Relaxed structures: amorphous SiO2/HfO2 with an oxide layer of 50% Mg and 50% Pm

Each slab has the added oxide between SiO2 below and HfO2 above. Learned potentials melted, quenched and relaxed it. DFT then relaxed only its middle, for up to 12 steps.

A slab (Hf24Mg4O106Pm4Si24), relaxed in r2SCAN:
162
Lattice="10.5 0 0 0 10.5 0 0 0 28" pbc="T T F"
O 3.771 7.743 5.036
O 9.585 5.311 5.14
O 9.933 0.17 5.314
O 9.465 2.635 5.263
O 1.26 6.575 5.314
O 5.697 9.625 5.317
O 1.648 9.165 5.414
O 7.476 1.032 5.677
Si 2.315 7.725 5.733
O 9.752 8.157 5.693
O 6.062 6.858 5.808
Si 5.131 8.196 5.823
Si 10.224 6.617 5.878
Si 9.016 1.282 6.031
O 4.958 1.707 6.014
Si 0.182 9.459 6.03
Si 6.038 0.501 6.14
Si 9.757 3.975 6.068
O 5.662 4.224 6.382
O 0.708 3.971 6.785
Si 4.71 3.021 6.952
O 3.136 3.356 6.98
Si 5.891 5.716 6.982
O 8.655 4.036 7.257
O 2.402 7.455 7.343
O 9.818 6.382 7.449
O 4.741 8.423 7.394
O 0.458 9.829 7.606
O 6.136 0.165 7.7
O 9.345 1.273 7.651
Si 1.774 3.389 7.85
O 4.539 5.926 7.873
O 7.151 5.95 7.971
Si 8.667 5.42 8.09
Si 3.788 7.325 8.15
O 1.317 1.88 8.281
Si 0.189 0.711 8.44
O 5.104 2.772 8.496
O 1.864 4.197 9.234
Si 6.102 0.1 9.327
O 9.249 5.2 9.592
O 3.428 7.324 9.691
O 7.153 9.45 9.766
Si 5.833 2.969 9.904
O 7.044 4.002 9.89
O 10.498 0.415 9.993
O 4.63 10.326 10.018
O 6.548 1.492 10.107
Pm 1.429 6.418 10.239
Si 8.416 4.289 10.714
O 1.035 8.536 10.756
O 4.679 3.543 10.871
Pm 2.48 2.873 11.104
Si 0.847 10.033 11.112
O 2.32 0.36 11.178
O 9.168 2.988 11.187
O 8.705 7.816 11.19
Si 7.467 8.862 11.26
Si 3.895 10.437 11.472
O 6.192 7.973 11.75
O 2.441 5.048 11.909
O 7.98 5.34 11.877
Mg 8.612 1.32 11.972
O 10.47 6.006 12.086
Mg 4.453 5.044 12.22
O 4.452 1.269 12.272
Si 8.959 6.598 12.252
O 3.894 9.068 12.31
O 7.681 10.088 12.268
O 10.448 10.412 12.391
Si 5.056 8.067 12.886
O 1.688 2.829 13.24
O 4.648 6.607 13.387
Hf 1.031 4.827 13.526
Si 5.188 2.13 13.564
O 4.97 3.733 13.562
O 6.76 1.709 13.716
O 8.613 7.082 13.747
O 9.422 1.661 13.816
Si 10.293 0.278 14.004
O 5.659 8.925 14.167
Mg 7.435 10.065 14.291
O 9.769 4.283 14.398
O 1.322 0.398 14.537
O 0.774 6.388 14.745
O 4.294 1.637 14.818
O 9.32 9.826 14.83
Hf 8.221 2.85 15.006
O 7.392 4.634 15.027
Hf 2.34 2.279 15.129
O 2.264 4.366 15.208
Hf 9.031 5.997 15.334
Pm 5.321 5.394 15.634
Si 5.054 9.099 15.716
O 3.751 10.042 15.906
O 4.746 7.639 16.314
O 6.395 9.94 16.269
Mg 1.496 9.986 16.284
O 6.763 2.064 16.449
Hf 1.681 5.982 16.527
O 7.449 6.692 16.489
O 1.09 1.741 16.617
O 9.118 3.002 16.761
O 1.89 8.127 16.864
Hf 5.017 1.04 17.03
O 3.69 2.631 16.963
O 10.236 6.434 17.04
O 3.543 5.575 17.374
O 6.045 4.535 17.776
O 10.1 9.677 17.754
O 1.321 4.367 17.866
Hf 0.164 2.693 18.129
Hf 7.384 3.018 18.215
Hf 3.844 7.986 18.248
O 4.628 9.794 18.218
Hf 7.284 6.083 18.348
Hf 0.205 7.94 18.349
Pm 7.914 9.822 18.448
Hf 3.203 3.774 18.456
O 8.549 4.61 18.659
O 5.693 1.805 18.811
O 8.872 1.602 18.896
O 5.528 7.085 18.924
O 8.756 7.547 18.914
O 1.98 2.166 18.977
O 2.005 7.145 18.992
O 0.196 3.203 20.528
O 3.702 3.203 20.522
O 7.2 3.204 20.525
O 0.201 8.454 20.538
O 3.703 8.455 20.538
O 7.205 8.457 20.539
O 0.201 0.676 20.726
O 3.701 0.675 20.725
O 7.201 0.676 20.733
O 0.203 5.928 20.726
O 3.702 5.929 20.721
O 7.202 5.931 20.727
Hf 1.951 1.793 21.008
Hf 5.451 1.791 21.01
Hf 8.95 1.794 21.014
Hf 1.953 7.045 21.019
Hf 5.452 7.046 21.018
Hf 8.953 7.047 21.02
Hf 0.201 4.457 22.112
Hf 3.701 4.455 22.107
Hf 7.199 4.455 22.11
Hf 0.201 9.71 22.121
Hf 3.7 9.71 22.122
Hf 7.201 9.708 22.125
O 1.951 0.36 22.543
O 5.448 0.357 22.546
O 8.952 0.359 22.547
O 1.952 3.164 22.477
O 5.45 3.162 22.479
O 8.947 3.163 22.485
O 1.953 5.604 22.54
O 5.449 5.603 22.539
O 8.951 5.604 22.54
O 1.951 8.416 22.492
O 5.453 8.414 22.494
O 8.954 8.416 22.495

A slab (Hf24Mg4O106Pm4Si24), relaxed in r2SCAN:
162
Lattice="10.5 0 0 0 10.5 0 0 0 29" pbc="T T F"
O 0.125 0.099 5.347
O 0.422 7.996 5.404
O 2.744 9.601 5.554
O 8.546 9.056 5.65
O 8.246 1.367 5.771
Si 1.164 9.407 5.812
O 8.871 6.288 5.914
O 7.656 3.997 5.955
Si 9.131 0.048 6.053
Si 9.46 7.758 6.134
O 4.395 0.877 6.503
O 6.388 6.367 6.491
O 4.925 8.612 6.568
Si 7.702 5.45 6.69
Si 3.871 9.848 6.738
Si 7.792 2.586 6.761
O 3.899 6.18 7.211
O 3.931 3.467 7.315
Si 5.206 7.167 7.251
O 6.352 2.299 7.414
O 1.158 9.436 7.424
Si 4.771 2.083 7.547
O 9.299 10.493 7.683
O 9.624 7.905 7.77
O 8.867 2.793 7.972
Si 3.706 4.853 8.147
Si 10.282 9.322 8.23
O 7.91 5.144 8.295
O 3.472 9.816 8.326
O 2.251 5.004 8.845
O 5.641 7.363 8.816
O 10.202 4.756 8.936
O 4.45 1.598 9.06
Si 8.786 3.986 9.083
Si 4.402 0.031 9.495
O 4.702 5.119 9.46
O 5.865 9.852 9.583
O 10.399 9.484 9.827
Si 0.961 5.055 9.903
Si 5.532 6.404 10.14
O 1.662 1.05 10.353
O 8.58 3.494 10.592
O 0.849 6.481 10.631
O 7.779 8.03 10.734
Si 6.47 8.93 10.811
Si 0.464 0.119 10.933
O 3.646 2.945 10.904
O 3.8 0.127 11.036
O 0.696 3.741 10.972
O 5.193 7.794 11.148
Mg 9.883 7.768 11.143
O 9.839 1.262 11.183
O 6.37 5.478 11.164
Si 2.908 1.616 11.265
Si 9.883 2.891 11.446
Mg 5.25 3.741 11.504
O 6.625 10.049 11.976
O 0.86 9.544 12.06
O 6.621 2.394 12.444
Pm 2.894 8.484 12.466
Mg 7.458 6.308 12.581
O 2.475 1.774 12.828
Si 6.738 0.832 12.93
O 9.189 7.103 12.865
O 9.542 3.004 13.013
O 3.619 6.559 13.431
O 4.492 3.563 13.475
O 2.001 4.377 13.578
O 8.153 0.753 13.744
O 1.189 7.065 13.731
Si 2.956 3.054 13.763
O 5.484 0.739 13.955
O 6.577 5.325 14.064
Si 2.299 5.883 14.137
Si 9.209 1.931 14.229
Si 10.06 7.086 14.25
Hf 6.361 3.452 14.335
O 3.409 9.516 14.382
O 0.018 1.321 14.852
Si 4.833 10.101 14.968
O 9.835 5.763 15.062
O 9.839 8.478 15.085
O 5.888 8.871 15.093
O 8.32 2.907 15.244
O 2.902 2.483 15.256
Pm 5.001 6.766 15.525
O 2.6 5.86 15.707
Pm 0.962 10.065 15.883
Mg 9.803 4.256 16.124
O 5.726 3.06 16.161
O 4.679 0.388 16.34
Pm 7.976 8.983 16.516
O 6.97 6.835 16.577
Hf 3.795 2.077 16.931
O 9.778 10.362 17.222
O 2.288 0.82 17.502
O 0.696 4.418 17.497
O 3.96 7.119 17.503
Hf 7.098 2.797 17.701
O 3.456 4.011 17.688
O 8.639 4.15 17.743
O 7.47 0.773 17.802
Hf 2.178 5.854 17.804
O 1.246 7.656 17.785
O 8.9 7.663 18.133
Hf 7.475 6.095 18.361
O 6.218 4.41 18.596
O 5.329 2.061 18.666
O 5.542 9.451 18.774
Hf 9.369 0.596 19.052
O 0.287 2.084 19.299
Hf 10.165 4.188 19.257
Hf 10.457 7.685 19.309
Hf 4.457 7.85 19.274
Hf 1.949 0.639 19.435
Hf 4.425 3.999 19.392
O 6.138 6.899 19.446
O 0.4 9.75 19.541
Hf 6.346 0.447 19.578
O 0.84 5.821 19.553
O 8.05 2.212 19.741
O 3.439 5.825 19.709
O 3.084 2.36 19.88
O 8.795 5.725 19.869
O 3.082 9.463 19.869
O 8.079 9.763 19.884
O 4.493 0.651 21.474
O 9.745 0.652 21.486
O 4.493 4.158 21.479
O 9.744 4.154 21.487
O 9.745 7.649 21.486
O 4.492 7.65 21.476
O 1.966 0.65 21.672
O 7.218 0.652 21.676
O 1.964 4.154 21.667
O 7.219 4.152 21.677
O 1.963 7.648 21.673
O 7.217 7.652 21.679
Hf 3.082 2.403 21.954
Hf 8.335 2.402 21.967
Hf 3.083 5.902 21.959
Hf 8.335 5.904 21.97
Hf 3.081 9.4 21.956
Hf 8.333 9.402 21.968
Hf 0.5 0.65 23.067
Hf 5.743 0.65 23.061
Hf 0.501 4.151 23.068
Hf 5.747 4.152 23.064
Hf 0.498 7.649 23.071
Hf 5.743 7.651 23.065
O 4.45 2.403 23.428
O 9.705 2.402 23.441
O 4.449 5.91 23.438
O 9.702 5.907 23.447
O 4.45 9.403 23.429
O 9.706 9.403 23.44
O 1.648 2.404 23.483
O 6.892 2.402 23.488
O 1.647 5.897 23.491
O 6.891 5.9 23.492
O 1.648 9.398 23.489
O 6.892 9.402 23.492

A slab (Hf24Mg4O106Pm4Si24), relaxed in r2SCAN:
162
Lattice="10.5 0 0 0 10.5 0 0 0 29" pbc="T T F"
O 7.008 1.477 5.473
O 7.602 4.289 5.505
O 7.91 9.407 5.558
O 3.692 1.853 5.673
O 8.846 6.849 5.731
O 3.615 4.779 5.773
O 2.352 7.379 5.848
O 5.194 10.15 5.877
O 0.074 8.82 6.081
Si 6.789 10.482 6.117
Si 7.038 2.917 6.242
O 2.514 9.981 6.175
Si 9.007 8.393 6.284
Si 3.836 0.393 6.427
Si 3.943 3.288 6.427
Si 7.943 5.652 6.378
Si 2.973 6.073 6.596
Si 1.629 8.667 6.569
O 6.534 6.389 6.69
O 5.534 3.272 6.783
O 1.665 5.462 7.347
O 8.116 2.613 7.408
O 4.109 6.675 7.602
O 2.869 3.189 7.657
O 8.678 5.124 7.742
O 6.96 10.434 7.738
O 8.649 8.45 7.882
O 3.984 0.674 8.032
O 0.127 3.354 7.961
Si 5.672 6.67 8.021
Si 1.584 4.051 8.125
O 1.655 8.47 8.195
Si 9.042 3.619 8.256
O 6.181 8.06 8.717
Si 7.398 9.168 8.658
O 5.913 5.393 8.989
Si 3.954 0.441 9.631
Si 1.973 8.847 9.699
O 1.386 4.216 9.785
O 3.503 9.401 9.778
O 9.069 3.55 9.851
O 0.885 10.013 10.036
O 7.962 9.181 10.186
O 5.391 0.706 10.361
O 2.78 1.265 10.433
Si 0.068 3.576 10.554
Si 5.757 5.84 10.627
O 4.352 6.663 10.604
O 9.376 6.678 10.696
O 2 7.703 10.836
O 0.314 2.006 10.887
Si 1.309 0.761 10.984
Si 8.281 7.795 11.049
O 6.785 7.068 11.252
O 5.755 4.641 11.619
Si 3.388 7.38 11.678
Si 5.826 1.11 11.897
O 10.193 4.272 11.95
O 6.89 2.259 12.185
O 4.101 8.621 12.449
O 1.26 0.158 12.489
O 8.797 8.209 12.546
O 4.481 1.599 12.661
Hf 9.99 6.229 12.668
O 6.404 10.272 12.728
O 3.018 6.278 12.814
Mg 4.935 3.541 12.885
Mg 6.073 8.173 13.017
Pm 8.594 3.168 13.338
Mg 10.224 9.456 13.273
O 8.932 0.57 13.432
O 0.878 7.664 13.453
Pm 3.19 0.041 13.664
O 8.575 5.533 13.779
Si 7.507 0.083 13.978
O 0.858 5.223 13.974
Si 1.884 6.437 13.974
O 5.832 6.88 14.459
O 4.128 3.785 14.596
O 7.366 9.149 14.756
O 6.944 1.101 15.142
O 6.737 3.97 15.15
O 3.793 9.143 15.283
O 10.204 9.502 15.271
O 9.398 2.533 15.421
O 2.622 6.535 15.419
O 1.949 0.647 15.583
Si 5.158 3.966 15.758
Pm 7.752 6.239 15.769
Hf 4.496 7.331 15.822
Hf 10.479 0.965 16.084
O 10.476 6.79 16.21
Si 10.389 8.38 16.463
Hf 7.542 2.626 16.599
O 4.94 5.353 16.684
Mg 1.45 5.553 16.693
Hf 7.048 9.784 16.724
O 5.355 2.852 16.942
O 6.194 7.896 16.91
Hf 2.939 9.916 17.03
O 5.218 0.005 17.126
O 8.633 0.642 17.07
O 8.889 8.403 17.191
O 8.354 4.414 17.257
O 1.09 9.073 17.319
O 3.784 8.139 17.69
O 0.268 1.527 17.971
O 2.433 4.426 18.017
O 3.084 1.045 18.195
O 7.088 1.809 18.514
Hf 4.464 4.735 18.685
Hf 5.072 1.21 18.767
O 7.111 9.476 18.802
Hf 5.412 8.161 18.95
O 6.344 4.343 19.046
Hf 8.964 1.222 19.107
O 7.163 6.844 19.109
Hf 8.149 4.937 19.245
Pm 1.848 2.601 19.291
Hf 8.682 8.181 19.258
O 4.218 2.921 19.643
O 9.5 3.097 19.692
O 9.623 6.436 19.653
O 4.519 6.459 19.651
O 4.71 9.967 19.722
O 9.643 9.963 19.732
O 8.293 1.24 21.348
O 3.044 1.257 21.349
O 8.293 4.741 21.343
O 3.044 4.751 21.342
O 8.293 8.243 21.346
O 3.043 8.259 21.346
O 5.573 1.248 21.542
O 0.323 1.25 21.544
O 0.323 4.748 21.544
O 5.572 4.748 21.538
O 0.321 8.253 21.546
O 5.572 8.251 21.54
Hf 4.457 2.999 21.827
Hf 9.709 2.997 21.83
Hf 4.461 6.5 21.824
Hf 9.711 6.497 21.829
Hf 4.456 10 21.831
Hf 9.707 10 21.833
Hf 7.042 1.243 22.933
Hf 1.793 1.253 22.936
Hf 7.045 4.743 22.928
Hf 1.798 4.75 22.931
Hf 7.044 8.244 22.931
Hf 1.795 8.254 22.933
O 3.091 3.006 23.304
O 8.338 2.992 23.301
O 3.094 6.503 23.297
O 8.342 6.487 23.301
O 3.089 10.004 23.306
O 8.338 9.989 23.307
O 0.648 3.002 23.36
O 5.896 2.996 23.355
O 0.653 6.502 23.355
O 5.9 6.497 23.352
O 0.646 10.005 23.362
O 5.896 9.996 23.359

A slab (Hf24Mg4O106Pm4Si24), relaxed in r2SCAN:
162
Lattice="10.5 0 0 0 10.5 0 0 0 29" pbc="T T F"
O 0.666 5.363 5.294
O 9.705 2.914 5.376
O 4.953 0.424 5.735
O 2.442 7.147 5.664
O 10.183 0.298 5.803
O 7.594 1.298 5.814
O 0.193 8.203 5.901
O 2.316 9.972 5.901
Si 10.303 4.247 6.11
O 4.221 5.457 6.142
Si 0.956 6.766 6.117
Si 9.18 1.547 6.153
O 5.508 2.968 6.27
Si 6.073 1.426 6.417
O 6.653 5.391 6.408
O 4.506 8.368 6.363
Si 0.749 9.684 6.366
Si 3.874 9.891 6.438
O 9.153 5.271 6.569
Si 3.725 6.947 6.6
Si 5.353 4.503 6.787
O 0.578 3.699 7.431
Si 7.882 5.614 7.413
O 0.909 6.389 7.717
O 9.308 1.839 7.751
O 6.154 0.969 7.982
O 0.769 9.697 8
O 3.804 10.355 8.002
O 7.91 7.113 8.064
O 3.369 6.848 8.196
O 5.13 4.514 8.408
Si 10.492 2.656 8.527
O 7.689 4.542 8.634
O 1.204 1.643 8.904
Si 2.011 6.292 8.902
Si 4.909 0.551 8.951
Si 0.525 0.187 9.352
Si 6.302 4.712 9.529
O 2.387 4.797 9.501
O 4.29 1.925 9.56
O 10.095 3.696 9.626
Si 8.07 6.963 9.761
O 9.696 0.92 10.101
O 6.539 6.328 10.087
O 1.379 7.016 10.167
O 5.496 10.154 10.161
O 8.63 8.299 10.332
O 9.048 5.801 10.695
O 0.932 9.72 10.651
O 6.002 4.078 10.966
Si 9.858 4.399 11.019
Mg 10.408 7.927 11.042
Si 3.704 1.966 11.05
Si 2.349 4.78 11.113
O 2.679 0.762 11.191
O 7.347 1.38 11.194
Si 6.145 0.355 11.466
Si 8.959 1.51 11.462
O 3.129 3.374 11.552
O 0.824 4.705 11.722
O 3.365 5.944 11.734
O 9.129 3.143 11.799
Mg 5.647 5.862 11.85
Si 1.995 10.004 11.906
O 4.937 1.389 12.02
O 2.779 8.615 12.082
O 5.097 7.637 12.494
O 6.543 9.813 12.575
O 9.371 0.628 12.709
Si 3.468 7.304 12.707
O 10.152 8.434 12.968
Pm 5.84 3.107 13.321
O 1.616 0.002 13.389
O 7.591 7.547 13.394
Si 6.234 8.456 13.409
O 5.376 5.214 13.648
Si 9.105 7.769 14.015
O 3.063 6.834 14.166
Hf 10.331 10.36 14.275
O 7.422 2.398 14.545
O 3.826 3.191 14.603
O 9.723 6.448 14.655
O 5.631 8.813 14.801
O 10.415 1.746 14.949
Hf 3.936 5.146 15.051
O 9.053 8.958 15.17
Pm 2.204 1.835 15.682
Hf 8.721 2.38 15.9
O 2.026 4.957 16.122
O 9.554 4.224 16.255
Hf 0.204 5.836 16.273
O 0.751 10.122 16.283
O 3.438 0.152 16.525
O 5.149 5.285 16.532
O 8.342 0.545 16.803
Pm 5.582 9.555 16.854
O 0.42 7.744 17.283
Hf 9.395 9.274 17.371
O 0.96 2.561 17.539
O 7.526 3.026 17.544
O 3.842 8.191 17.456
O 7.554 8.443 17.556
Hf 2.228 9.438 17.593
O 3.885 3.129 17.689
Hf 2.156 4.239 18.15
Hf 6.033 4.401 18.07
Mg 9.184 4.2 18.247
O 0.318 5.288 18.295
O 7.8 5.514 18.29
O 5.506 0.595 18.573
O 9.855 0.111 18.858
O 2.365 0.499 18.932
Pm 7.621 1.323 19.058
O 2.737 5.788 19.127
Hf 4.073 1.769 19.181
O 5.58 5.934 19.244
Hf 7.412 7.234 19.196
Hf 0.604 1.595 19.272
Mg 0.643 7.041 19.299
Hf 4.038 7.252 19.254
O 9.269 8.041 19.539
O 9.443 2.853 19.642
O 2.243 8.386 19.564
O 5.724 3.05 19.662
O 5.771 8.426 19.695
O 2.25 2.994 19.767
O 0.543 1.846 21.345
O 4.046 1.844 21.341
O 7.545 1.848 21.34
O 0.552 7.097 21.327
O 4.046 7.095 21.338
O 7.545 7.097 21.331
O 0.551 4.372 21.53
O 4.049 4.371 21.53
O 7.549 4.375 21.528
O 0.549 9.626 21.524
O 4.05 9.622 21.537
O 7.547 9.625 21.531
Hf 2.299 3.256 21.824
Hf 5.799 3.258 21.82
Hf 9.298 3.26 21.825
Hf 2.298 8.508 21.816
Hf 5.799 8.509 21.821
Hf 9.299 8.512 21.81
Hf 0.548 0.591 22.925
Hf 4.049 0.594 22.926
Hf 7.549 0.596 22.924
Hf 0.551 5.848 22.913
Hf 4.05 5.842 22.921
Hf 7.55 5.847 22.916
O 2.298 1.888 23.3
O 5.796 1.889 23.295
O 9.292 1.892 23.302
O 2.301 4.698 23.346
O 5.8 4.696 23.344
O 9.3 4.703 23.344
O 2.293 7.14 23.291
O 5.802 7.137 23.293
O 9.3 7.143 23.281
O 2.295 9.946 23.345
O 9.301 9.948 23.341
O 5.801 9.946 23.352

A slab (Hf24Mg4O106Pm4Si24), relaxed in r2SCAN:
162
Lattice="10.5 0 0 0 10.5 0 0 0 29" pbc="T T F"
O 9.567 7.525 5.242
O 6.724 8.22 5.221
O 1.742 6.793 5.698
O 4.538 7.1 5.742
Si 8.147 7.855 6.011
Si 0.199 6.823 6.221
Si 5.357 8.448 6.16
O 7.968 3.675 6.391
O 10.166 5.298 6.47
Si 3.17 6.574 6.471
O 4.016 9.436 6.502
O 6.979 1.038 6.683
O 5.403 3.307 6.671
O 3.407 5.007 6.722
O 8.493 9.266 6.793
O 7.877 6.436 6.855
Si 6.842 2.643 7.019
Si 8.683 5.002 7.077
O 6.141 8.973 7.516
Si 7.304 10.127 7.504
Si 4.506 4.257 7.638
O 0.11 7.643 7.623
O 3.148 7.397 7.875
Si 3.329 9.028 7.95
O 1.824 9.548 8.2
O 6.963 2.756 8.629
O 3.683 3.305 8.649
O 8.854 4.557 8.65
O 5.345 5.358 8.551
Si 0.592 8.653 8.787
O 7.638 0.006 9.031
O 9.391 1.949 9.276
O 4.172 9.455 9.266
O 10.077 9.801 9.27
Si 8.344 3.204 9.38
Si 9.048 0.402 9.765
O 0.988 7.582 9.916
Si 5.297 5.851 10.146
Si 3.444 3.445 10.245
O 4.739 7.345 10.454
O 1.92 3.884 10.706
O 3.918 2.011 10.839
O 4.353 4.687 10.78
Si 4.136 8.823 10.762
O 8.123 3.416 10.952
O 6.706 5.85 10.973
O 9.139 0.213 11.39
Si 1.36 7.699 11.471
O 2.715 8.586 11.53
O 4.819 10.027 11.638
O 6.364 1.62 11.787
Si 4.825 1.135 11.868
O 1.631 6.217 12.109
O 0.07 8.418 12.125
Si 7.311 2.849 12.233
Si 1.618 4.575 12.164
Si 6.637 5.701 12.628
Si 9.511 9.583 12.573
O 1.648 1.772 12.724
O 6.443 4.064 12.854
O 0.29 4.179 13.021
Mg 10.314 2.058 13.108
O 2.936 4.037 13.052
O 5.308 6.386 13.191
O 4.258 1.59 13.349
O 8.378 2.385 13.345
O 8.209 9.04 13.278
Si 2.825 2.384 13.53
O 7.923 6.141 13.515
O 10.4 10.482 13.606
Mg 9.636 5.448 14.086
Pm 4.161 5.298 14.701
O 10.204 7.157 15.002
O 2.683 2.634 15.126
Si 0.175 0.175 15.222
O 3.267 7.651 15.202
Pm 7.8 8.008 15.181
O 10.442 1.798 15.261
Pm 7.955 2.57 15.615
Mg 0.888 3.513 15.666
O 5.736 3.518 15.667
O 1.558 9.954 15.737
O 9.451 4.358 15.776
O 1.987 5.34 15.829
O 5.657 9.406 15.769
O 9.355 9.99 15.94
O 5.626 6.863 15.981
Hf 1.295 7.309 16.004
Si 4.611 8.149 15.983
Mg 4.269 2.26 16.128
O 3.993 8.725 17.451
O 4.132 0.843 17.565
O 7.523 0.93 17.585
O 3.826 3.497 17.61
O 7.901 6.211 17.615
O 0.62 8.661 17.614
O 7.62 8.852 17.636
O 7.778 3.543 17.672
O 0.685 3.559 17.67
Pm 5.872 4.882 17.651
O 0.614 6.184 17.719
O 3.849 6.139 17.794
O 0.544 0.761 17.875
Hf 9.389 4.78 17.92
Hf 2.25 10.084 17.892
Hf 5.892 10.055 17.894
Hf 9.311 10.028 18.029
Hf 2.329 4.799 18.101
Hf 7.599 7.415 19.217
Hf 0.601 2.227 19.294
Hf 4.08 2.207 19.258
Hf 7.569 2.225 19.266
Hf 4.074 7.433 19.282
Hf 0.567 7.452 19.332
O 5.78 8.612 19.29
O 5.813 3.271 19.373
O 2.361 8.634 19.382
O 9.39 3.348 19.479
O 9.347 8.593 19.48
O 2.402 0.787 19.62
O 5.838 0.758 19.641
O 2.33 3.346 19.614
O 9.229 0.804 19.684
O 9.387 6.049 19.699
O 5.878 6.152 19.685
O 2.263 6.071 19.759
O 0.58 1.945 21.382
O 4.091 1.946 21.379
O 7.585 1.952 21.379
O 0.588 7.194 21.374
O 4.083 7.197 21.376
O 7.584 7.199 21.374
O 0.586 4.665 21.57
O 4.085 4.667 21.566
O 7.585 4.672 21.574
O 0.583 9.917 21.571
O 4.084 9.918 21.576
O 7.584 9.922 21.57
Hf 2.334 0.531 21.862
Hf 5.834 0.537 21.864
Hf 9.334 0.537 21.863
Hf 2.335 5.783 21.857
Hf 5.834 5.785 21.857
Hf 9.336 5.783 21.857
Hf 0.584 3.198 22.965
Hf 4.085 3.199 22.961
Hf 7.584 3.199 22.965
Hf 0.583 8.444 22.96
Hf 4.083 8.446 22.963
Hf 7.583 8.449 22.959
O 2.336 1.902 23.331
O 5.838 1.904 23.339
O 9.332 1.903 23.34
O 2.334 7.15 23.332
O 5.833 7.153 23.331
O 9.336 7.153 23.328
O 2.335 4.344 23.387
O 5.832 4.347 23.386
O 9.335 4.346 23.388
O 2.331 9.593 23.39
O 5.834 9.595 23.389
O 9.332 9.594 23.387

A slab (Hf24Mg4O106Pm4Si24), relaxed in r2SCAN:
162
Lattice="10.5 0 0 0 10.5 0 0 0 29" pbc="T T F"
O 8.241 4.316 5.283
O 5.349 4.508 5.415
O 0.232 5.026 5.402
O 10.277 2.437 5.804
O 2.716 5.594 5.816
O 0.695 7.567 5.872
Si 9.689 3.949 5.988
Si 6.854 4.629 6.097
O 0.072 10.287 6.051
O 8.18 1.117 6.244
Si 1.188 6.043 6.219
O 2.595 9.152 6.231
Si 3.985 4.705 6.341
O 5.634 1.477 6.464
Si 0.996 9.025 6.539
Si 9.772 1.103 6.602
O 3.477 3.138 6.579
O 6.851 6.189 6.607
O 5.046 8.304 7.044
Si 7.044 1.832 7.159
O 6.988 3.467 7.249
Si 4.295 1.884 7.276
Si 3.743 9.258 7.38
Si 5.669 6.847 7.546
O 3.729 0.395 7.594
O 9.613 4.097 7.615
O 4.532 5.652 7.591
O 0.929 5.877 7.83
O 0.747 9.041 8.149
O 9.845 1.242 8.254
O 7.288 1.22 8.655
O 4.702 2.615 8.661
Si 10.188 5.199 8.654
O 3.22 8.6 8.773
O 8.946 6.193 8.938
O 6.398 7.083 8.972
Si 1.74 8.827 9.436
Si 8.682 1.362 9.467
O 0.399 4.423 9.88
Si 7.681 6.635 9.876
Si 4.393 2.449 10.213
O 8.286 2.806 10.232
O 1.376 7.473 10.265
O 2.803 2.825 10.398
O 1.736 10.068 10.495
O 8.93 0.256 10.58
O 4.75 0.936 10.676
O 7.376 5.216 10.688
Si 1.575 3.801 10.847
O 5.513 3.428 10.871
Si 7.119 3.616 11.044
O 8.128 7.593 11.089
O 2.431 5.135 11.252
Si 1.853 6.651 11.577
O 0.613 3.089 11.921
Si 1.989 10.201 12.12
Si 4.841 0.395 12.213
O 3.144 7.215 12.345
O 3.591 9.792 12.344
Pm 8.563 9.658 12.405
O 7.436 3.582 12.618
Pm 8.869 5.646 12.588
O 0.596 6.365 12.557
O 6.095 9.921 12.574
O 2.067 1.195 12.743
O 0.881 9.326 12.871
O 4.502 1.674 13.127
Mg 3.808 5.467 13.068
Mg 4.649 8.309 13.102
Si 0.087 2.536 13.385
O 9.439 1.398 13.471
O 5.534 6.543 13.472
O 3.133 3.807 13.647
Si 2.978 2.191 13.817
O 9.139 7.608 13.806
O 9.851 3.926 13.938
Mg 0.733 7.8 14.026
O 1.293 2.53 14.516
Pm 7.8 2.737 14.722
Mg 1.191 4.601 14.729
O 7.663 5.418 14.724
O 2.252 6.309 14.821
Si 6.278 6.287 14.876
O 4.354 8.612 15.119
O 3.533 1.652 15.306
O 7.025 0.772 15.366
Hf 8.934 6.951 15.681
O 6.904 7.592 15.697
O 5.164 5.545 15.814
O 10.411 8.315 15.969
O 10.314 5.479 16.095
Hf 3.441 7.186 16.073
Pm 5.923 9.793 16.379
Si 3.456 1.785 16.867
O 7.024 3.76 17.275
O 2.211 7.954 17.417
O 4.027 0.374 17.497
O 1.972 2.069 17.471
O 4.159 3.126 17.574
Hf 5.332 4.791 17.78
O 4.285 6.576 17.837
O 8.949 6.954 17.763
O 9.35 10.386 17.828
O 9.701 3.24 17.904
Hf 0.147 8.563 17.932
Hf 10.398 5.243 18.096
Hf 0.178 1.437 18.372
O 1.795 4.786 18.428
O 1.254 10.116 18.551
O 6.825 8.802 18.676
O 6.908 1.534 18.918
Hf 7.934 3.292 19.048
O 0.737 6.949 19.054
O 6.641 5.398 19.175
Hf 2.78 6.766 19.203
Hf 2.769 3.217 19.336
Hf 3.037 10.44 19.323
Hf 7.955 10.415 19.305
Hf 7.745 7.087 19.361
O 9.148 5.111 19.723
O 4.016 1.639 19.838
O 9.238 1.612 19.827
O 3.95 4.973 19.751
O 3.702 8.607 19.762
O 9.215 8.617 19.803
O 1.391 1.829 19.871
O 2.759 3.38 21.428
O 8.008 3.373 21.429
O 2.758 6.875 21.428
O 8.007 6.877 21.428
O 2.757 10.373 21.427
O 8.007 10.376 21.429
O 0.038 3.374 21.624
O 5.287 3.375 21.626
O 0.036 6.87 21.625
O 5.286 6.876 21.623
O 0.034 10.373 21.625
O 5.287 10.376 21.625
Hf 4.175 1.624 21.909
Hf 9.423 1.625 21.911
Hf 4.173 5.125 21.911
Hf 9.423 5.122 21.912
Hf 4.173 8.626 21.91
Hf 9.422 8.622 21.91
Hf 1.511 3.374 23.015
Hf 6.76 3.374 23.015
Hf 1.51 6.872 23.015
Hf 6.759 6.875 23.014
Hf 1.509 10.373 23.012
Hf 6.761 10.375 23.016
O 0.365 1.624 23.438
O 2.807 1.626 23.38
O 5.615 1.624 23.44
O 8.057 1.628 23.386
O 0.363 5.122 23.441
O 2.806 5.128 23.387
O 5.613 5.126 23.439
O 8.054 5.125 23.383
O 0.366 8.622 23.435
O 2.807 8.624 23.385
O 5.616 8.627 23.438
O 8.058 8.625 23.387
